Relaxed structures: GeI2 on MoSi2N4

In the stack, the two sheets are strained by up to about 3% to share a cell.

The stack (Ge4I8Mo9N36Si18), relaxed in r2SCAN+rVV10:
75
Lattice="8.5645 0 0 -4.2823 7.4171 0 0 0 27.9432" pbc="T T F"
N 1.427 0.824 6.979
N 4.282 0.824 6.979
N 7.137 0.824 6.979
N 0 3.296 6.979
N 2.855 3.296 6.979
N 5.71 3.296 6.979
N -1.427 5.769 6.979
N 1.427 5.769 6.979
N 4.282 5.769 6.979
Si 0 1.648 7.489
Si 2.855 1.648 7.49
Si 5.71 1.648 7.49
Si -1.427 4.121 7.49
Si 1.427 4.121 7.49
Si 4.282 4.121 7.49
Si -2.855 6.593 7.489
Si 0 6.593 7.49
Si 2.855 6.593 7.489
N 0 1.648 9.222
N 2.855 1.648 9.222
N 5.71 1.648 9.222
N -1.427 4.121 9.222
N 1.427 4.121 9.222
N 4.282 4.12 9.222
N -2.855 6.593 9.222
N 0 6.593 9.222
N 2.855 6.593 9.222
Mo 0 0 10.478
Mo 2.855 0 10.479
Mo 5.709 0 10.478
Mo -1.428 2.473 10.479
Mo 1.428 2.473 10.479
Mo 4.282 2.472 10.479
Mo -2.855 4.944 10.479
Mo 0 4.945 10.479
Mo 2.855 4.944 10.478
N 0 1.649 11.735
N 2.855 1.648 11.738
N 5.709 1.649 11.736
N -1.427 4.121 11.738
N 1.427 4.12 11.737
N 4.282 4.12 11.736
N -2.854 6.593 11.735
N 0 6.593 11.737
N 2.854 6.593 11.733
Si 0 1.649 13.465
Si 2.855 1.648 13.47
Si 5.709 1.649 13.467
Si -1.428 4.121 13.47
Si 1.427 4.12 13.469
Si 4.282 4.12 13.468
Si -2.854 6.593 13.465
Si 0 6.593 13.469
Si 2.855 6.593 13.462
N 1.426 0.823 13.974
N 4.283 0.824 13.98
N 7.138 0.823 13.968
N 0 3.295 13.979
N 2.855 3.297 13.98
N 5.71 3.296 13.98
N -1.428 5.769 13.979
N 1.429 5.77 13.975
N 4.281 5.77 13.968
I 2.454 1.408 17.466
I 6.731 1.41 17.468
I 0.308 5.113 17.464
I 4.595 5.11 17.468
Ge 0.31 0.171 19.199
Ge 4.592 0.172 19.197
Ge -1.832 3.879 19.196
Ge 2.452 3.878 19.197
I 0.311 2.641 20.927
I 4.591 2.642 20.927
I -1.832 6.352 20.927
I 2.452 6.351 20.926
